Relaxed structures: amorphous Ni44Fe24Co16P16

A learned potential made each cell by melting and quenching, and DFT then relaxed it at 0 K.

A cell of the glass, with its volume free (16 Co, 24 Fe, 44 Ni and 16 P atoms), relaxed in r2SCAN:
100
Lattice="10.3881 0 0 0 10.3881 0 0 0 10.3881" pbc="T T T"
Co 7.045 6.153 0.189
P 9.335 6.57 0.223
Ni 2.521 8.154 0.208
Co 6.15 3.875 0.545
P 4.57 8.746 0.747
Ni 0.329 2.726 0.779
Fe 4.469 6.046 0.809
Ni 4.306 2.157 0.922
Ni 6.608 1.436 1.011
Fe 2.947 0.092 1.147
Co 2.549 4.012 1.138
Ni 0.415 7.917 1.113
Ni 0.203 10.351 1.125
Fe 8.599 4.591 1.402
Co 0.466 5.291 1.409
Co 7.986 9.782 1.433
Ni 8.862 1.664 1.901
Ni 2.422 6.348 2
Ni 8.388 7.315 2.093
Co 5.93 7.638 2.11
Ni 5.449 10.072 2.275
Ni 6.473 5.343 2.441
Fe 4.462 3.987 2.493
Fe 2.553 2.081 2.598
Fe 7.133 3.124 2.629
Ni 3.498 8.373 2.584
P 0.461 1.352 2.815
Ni 1.543 9.723 2.928
Fe 0.106 3.648 3.139
P 7.318 0.776 3.277
Ni 5.225 1.877 3.324
P 9.522 5.85 3.305
Ni 0.685 7.471 3.444
Ni 2.266 4.425 3.534
Ni 4.382 6.158 3.536
Ni 9.494 9.96 3.461
Fe 7.204 8.946 3.683
Fe 3.622 0.194 3.893
Ni 8.237 4.42 4.342
Fe 6.819 6.626 4.252
Co 9.451 1.923 4.408
P 2.382 6.508 4.392
Co 4.943 8.473 4.456
Ni 8.968 7.656 4.647
Fe 5.589 4.177 4.675
Ni 3.415 2.594 4.772
Co 2.551 8.658 4.89
Co 1.328 0.706 4.969
Ni 7.173 2.176 4.968
P 0.33 9.018 5.047
Ni 5.888 0.109 5.11
Ni 0.374 5.434 5.081
Ni 1.145 3.112 5.542
Ni 3.2 4.914 5.674
Fe 8.377 10.314 5.723
Fe 5.101 6.434 5.898
Ni 6.871 8.356 6.119
Co 3.574 0.432 6.235
Ni 7.958 6.026 6.349
Fe 5.294 2.095 6.368
P 7.195 3.882 6.371
P 9.951 1.776 6.491
Ni 1.676 6.898 6.572
Ni 9.371 3.938 6.702
Ni 4.167 8.454 6.786
Fe 9.551 8.281 6.903
Ni 1.421 9.373 6.952
Ni 3.155 3.043 7.099
Co 5.255 4.355 7.219
P 10.029 5.975 7.258
Fe 1.633 1.294 7.433
Ni 7.862 2.007 7.448
Ni 1.362 4.637 7.573
Fe 5.711 10.282 7.589
Co 9.57 0.113 7.944
Fe 3.637 5.957 7.883
Fe 6.219 6.891 8.022
P 7.678 8.988 8.067
P 2.508 7.905 8.356
P 4.01 1.587 8.472
Co 7.481 4.524 8.539
Co 10.319 2.484 8.622
Co 8.484 6.897 8.646
Ni 3.215 9.997 8.626
Ni 0.53 7.266 8.953
Fe 6.002 2.398 9.055
Ni 4.528 7.942 9.183
Ni 9.882 4.851 9.335
P 5.462 5.157 9.256
Ni 7.503 0.41 9.373
Ni 3.783 3.765 9.403
Fe 0.998 9.755 9.39
P 1.458 3.791 9.577
Ni 2.249 1.701 9.847
Ni 2.235 5.805 9.907
Fe 9.189 8.885 9.93
Ni 5.116 0.176 10.035
P 9.521 1.005 10.033
Fe 8.2 2.878 10.097
Fe 6.738 8.483 10.228

A cell of the glass, with its volume free (16 Co, 24 Fe, 44 Ni and 16 P atoms), relaxed in r2SCAN:
100
Lattice="10.3801 0 0 0 10.3801 0 0 0 10.3801" pbc="T T T"
Co 3.805 1.018 0.013
Co 8.329 8.78 0.003
P 3.386 4.622 0.261
Co 8.253 1.026 0.38
Ni 7.202 3.506 0.425
Co 4.132 6.666 0.421
Ni 6.118 7.96 0.385
Ni 1.967 3.042 0.487
P 2.241 9.782 0.628
Fe 9.167 5.636 0.855
Ni 0.535 1.178 1.064
P 6.255 1.574 1.161
Ni 0.056 7.693 1.329
Co 4.548 3.09 1.415
Fe 1.513 5.684 1.397
Ni 4.588 9.597 1.386
Fe 6.141 5.457 1.514
Fe 6.98 9.812 1.865
Ni 9.482 9.808 1.928
Fe 2.914 1.363 2.129
P 8.512 3.841 2.088
Fe 7.997 7.537 2.08
Fe 2.961 7.862 2.078
Ni 0.217 3.812 2.215
Ni 8.906 1.727 2.477
Ni 3.899 5.495 2.527
Fe 5.482 7.514 2.651
Ni 1.502 9.894 2.732
Ni 2.445 3.683 2.811
Ni 5.245 0.986 2.938
Ni 6.652 3.071 2.935
Ni 9.971 6.029 3.078
Ni 7.703 5.357 3.34
Ni 0.836 1.862 3.425
Ni 3.982 9.46 3.601
Ni 1.828 6.5 3.721
P 8.384 9.348 3.74
Fe 4.53 3.037 3.92
Ni 0.004 8.354 3.923
Fe 6.216 9.222 4.223
Ni 8.869 3.212 4.32
Co 5.532 5.219 4.293
Fe 7.227 1.135 4.412
P 2.189 8.56 4.393
Ni 9.589 0.548 4.477
Ni 2.922 0.981 4.455
Ni 4.087 7.234 4.664
Ni 8.245 7.35 4.652
Fe 0.65 4.513 4.829
Co 3.229 4.914 4.818
P 2.252 2.897 4.876
P 10.243 6.562 5.222
Ni 5.058 0.882 5.364
P 7.39 5.475 5.544
Ni 1.114 10.112 5.466
Fe 6.612 3.201 5.67
Ni 0.362 2.309 5.793
Ni 6.199 7.283 6.007
Co 3.427 9.556 6.005
Fe 2.311 6.623 6.208
Fe 8.114 9.484 6.208
Ni 4.037 2.875 6.286
Fe 8.616 1.676 6.414
Co 8.879 4.079 6.546
P 5.613 9.403 6.466
Fe 4.614 5.395 6.604
Ni 0.226 8.191 6.653
Co 2.25 1.317 6.912
Fe 2.043 4.127 6.964
Co 6.436 1.113 7.241
Co 0.233 5.629 7.243
Fe 8.445 6.889 7.154
Ni 4.28 7.811 7.418
Ni 10.356 0.271 7.515
Ni 6.846 5.038 7.689
P 5.512 3.286 7.775
Fe 4.204 0.508 8.019
Ni 2.12 9.305 7.974
Ni 0.191 2.997 8.065
P 1.583 7.189 8.201
Co 6.747 8.547 8.24
P 9.166 8.77 8.226
Fe 7.944 2.795 8.544
Fe 8.097 0.299 8.596
Ni 3.252 5.843 8.621
Ni 3.367 3.093 8.756
P 9.063 4.946 8.788
P 5.458 6.751 8.908
Fe 1.881 1.094 9.188
Ni 10.028 7.025 9.35
P 9.979 1.402 9.412
Ni 5.722 2.104 9.495
Fe 1.155 4.891 9.474
Ni 5.307 4.659 9.589
Ni 7.56 6.412 9.612
Ni 3.979 8.923 9.598
Ni 0.266 9.567 9.905
Co 6.082 10.195 9.877
Co 1.967 7.623 10.268
Co 9.734 3.396 10.369

A cell of the glass, with its volume free (16 Co, 24 Fe, 44 Ni and 16 P atoms), relaxed in r2SCAN:
100
Lattice="10.3854 0 0 0 10.3854 0 0 0 10.3854" pbc="T T T"
Ni 3.638 2.194 0.526
Ni 6.519 9.942 0.534
P 0.604 1.003 0.596
Fe 7.774 3.625 0.556
Ni 6.611 7.547 0.568
Co 2.677 10.288 0.631
Ni 1.353 3.164 0.721
P 6.36 5.421 0.84
Ni 4.324 6.169 1.022
Co 2.602 8.006 0.954
Ni 8.692 8.956 1.103
Ni 0.244 7.297 1.226
Co 8.55 1.125 1.261
Fe 6.052 2.015 1.325
P 3.122 4.363 1.369
Fe 8.351 6.108 1.768
Fe 9.698 3.943 1.938
Co 4.97 8.454 2.143
Ni 0.672 9.679 2.07
Co 4.546 0.504 2.286
Ni 2.209 1.36 2.467
Fe 2.119 6.349 2.472
Ni 6.136 4.051 2.612
Co 6.861 0.232 2.773
Fe 0 1.789 2.818
Ni 4.036 2.894 2.758
Co 1.622 3.876 3.023
Fe 6.124 6.454 2.966
P 9.431 8.025 2.995
Fe 2.872 9.294 3.051
Fe 7.974 2.47 3.197
Ni 10.306 5.911 3.225
Co 4.002 5.396 3.486
Ni 9.118 10.232 3.453
Ni 7.338 8.421 3.72
Co 8.08 4.952 3.972
Ni 0.905 8.039 4.083
Fe 5.698 1.919 4.246
P 10.027 3.924 4.276
Ni 5.222 9.676 4.277
Ni 0.99 0.097 4.515
Ni 3.435 0.972 4.502
P 2.798 7.068 4.611
Fe 1.524 2.46 4.895
Fe 3.658 3.602 4.914
Co 5.029 7.369 4.889
Fe 5.856 4.651 5.018
Ni 1.608 5.201 5.002
Ni 9.577 1.75 5.087
P 7.283 6.712 5.149
Fe 7.502 0.337 5.16
Ni 7.516 2.936 5.535
Ni 9.723 6.332 5.496
Fe 9.339 8.844 5.503
Ni 2.855 9.059 5.487
Fe 3.673 5.789 6.321
Fe 6.575 8.799 6.338
P 4.275 2.12 6.404
Ni 10.29 3.952 6.414
Fe 4.651 10.296 6.446
Ni 1.411 7.198 6.504
Fe 8.077 4.931 6.595
Ni 2.317 0.894 6.69
Ni 10.236 0.201 6.958
Ni 6.396 1.489 7.031
Fe 2.477 3.552 7.03
Ni 6 6.189 7.014
Ni 8.224 7.284 7.12
P 0.653 2.16 7.337
Ni 4.32 8.08 7.343
P 1.627 9.269 7.321
Ni 4.833 4.045 7.392
Ni 8.789 2.124 7.548
P 8.086 10.286 7.559
P 1.999 5.664 8.046
Ni 10.095 5.981 7.973
Co 10.137 8.4 8.002
Co 6.889 3.609 8.182
Co 5.868 9.916 8.448
Ni 4.493 1.877 8.601
P 8.996 4.12 8.648
Ni 3.255 9.993 8.579
P 6.018 7.604 8.709
Ni 0.847 3.922 8.767
Ni 2.325 7.715 8.822
Ni 4.24 6.061 8.86
Co 7.872 8.673 9.142
Ni 1.793 1.608 9.156
Fe 7.576 5.886 9.187
Ni 9.375 0.176 9.432
Fe 3.208 3.919 9.362
Fe 7.142 1.502 9.459
P 9.449 7.334 9.809
Ni 9.67 2.529 9.987
Co 5.472 3.817 10.037
Fe 0.84 9.129 10.044
Co 4.457 8.454 10.053
P 4.68 0.402 10.207
Ni 9.86 5.216 10.355
Ni 1.961 5.774 10.383

A cell of the glass, with its volume free (16 Co, 24 Fe, 44 Ni and 16 P atoms), relaxed in r2SCAN:
100
Lattice="10.3952 0 0 0 10.3952 0 0 0 10.3952" pbc="T T T"
P 2.473 8.83 0.359
P 9.996 1.619 0.48
Co 8.014 5.887 0.542
P 7.097 10.388 0.518
Ni 6.664 3.81 0.8
Co 3.125 0.725 1.1
Ni 0.676 10.136 1.123
Co 9.281 3.642 1.162
Fe 3.92 3.808 1.2
Ni 6.807 8.102 1.241
Co 1.831 5.281 1.428
Fe 3.45 6.89 1.382
Ni 4.601 9.144 1.403
Fe 5.321 1.674 1.549
Co 0.604 7.571 1.511
Ni 1.375 2.754 1.672
Co 5.602 5.813 1.753
Co 8.775 9.525 1.98
P 8.705 7.283 2.146
Fe 7.681 2.083 2.43
Fe 10.125 5.46 2.468
Ni 2.445 8.956 2.579
Ni 6.472 10.185 2.587
Co 9.936 1.26 2.736
Co 7.739 4.839 2.734
P 1.772 0.779 2.813
Co 5.651 3.673 2.909
Co 3.52 2.417 3.219
Ni 3.724 5.163 3.345
Fe 4.627 7.59 3.285
P 1.658 4.289 3.376
Fe 4.097 0.038 3.478
Fe 0.235 9.394 3.506
Ni 7.199 7.921 3.636
Fe 9.53 3.355 3.714
Fe 1.854 6.795 3.717
Ni 9.725 7.255 4.087
Ni 6.086 5.785 4.234
Co 5.731 1.542 4.254
Ni 1.325 2.358 4.263
Fe 7.198 3.335 4.617
P 6.503 9.876 4.721
Fe 2.011 0.054 4.949
Co 3.073 8.373 4.934
Ni 8.44 5.258 5.005
Ni 8.611 9.392 5.023
Fe 4.849 3.816 5.11
Ni 0.415 5.051 5.073
Fe 10.011 0.856 5.256
Ni 5.522 7.953 5.412
Ni 2.558 4.202 5.556
Fe 3.35 1.903 5.722
Fe 4.098 6.115 5.683
Ni 0.381 8.669 5.825
Ni 4.584 10.187 5.903
Ni 7.674 1.182 5.99
P 8.954 3.119 6.04
Ni 7.713 7.216 6.057
P 9.808 6.661 6.207
Co 1.872 6.734 6.28
P 5.776 2.317 6.507
Ni 0.587 2.859 6.462
Ni 6.504 5.06 6.524
Ni 6.869 9.331 6.84
Co 3.742 8.2 7.149
Ni 1.263 0.52 7.199
Ni 9.362 4.823 7.426
P 1.706 8.797 7.48
Fe 4.364 4.139 7.599
Fe 9.081 9.177 7.628
Ni 7.495 3.077 7.713
Fe 5.839 6.999 7.663
Ni 4.439 1.318 7.833
Fe 1.437 4.874 7.772
Fe 9.48 1.224 7.921
Ni 2.373 2.618 7.864
P 3.341 6.231 8.018
Ni 0.195 7.152 8.134
P 5.085 9.571 8.068
Fe 7.063 0.747 8.374
Ni 8.162 6.704 8.475
Ni 2.995 10.041 8.925
Co 6.439 4.958 8.955
Ni 10.323 3.216 9.135
Ni 6.916 8.779 9.24
Ni 5.523 2.754 9.447
Ni 0.74 9.168 9.362
P 8.417 4.261 9.456
Ni 4.338 8.023 9.597
Ni 1.351 1.325 9.67
P 3.483 2.035 9.755
Ni 2.05 6.746 9.752
Ni 2.187 3.922 9.888
Ni 4.259 5.454 9.874
Ni 9.002 10.28 9.907
Ni 5.154 0.266 9.984
Ni 7.958 2.097 10.101
Fe 0.016 5.556 10.077
P 6.106 6.778 10.091
Fe 9.274 7.922 10.264
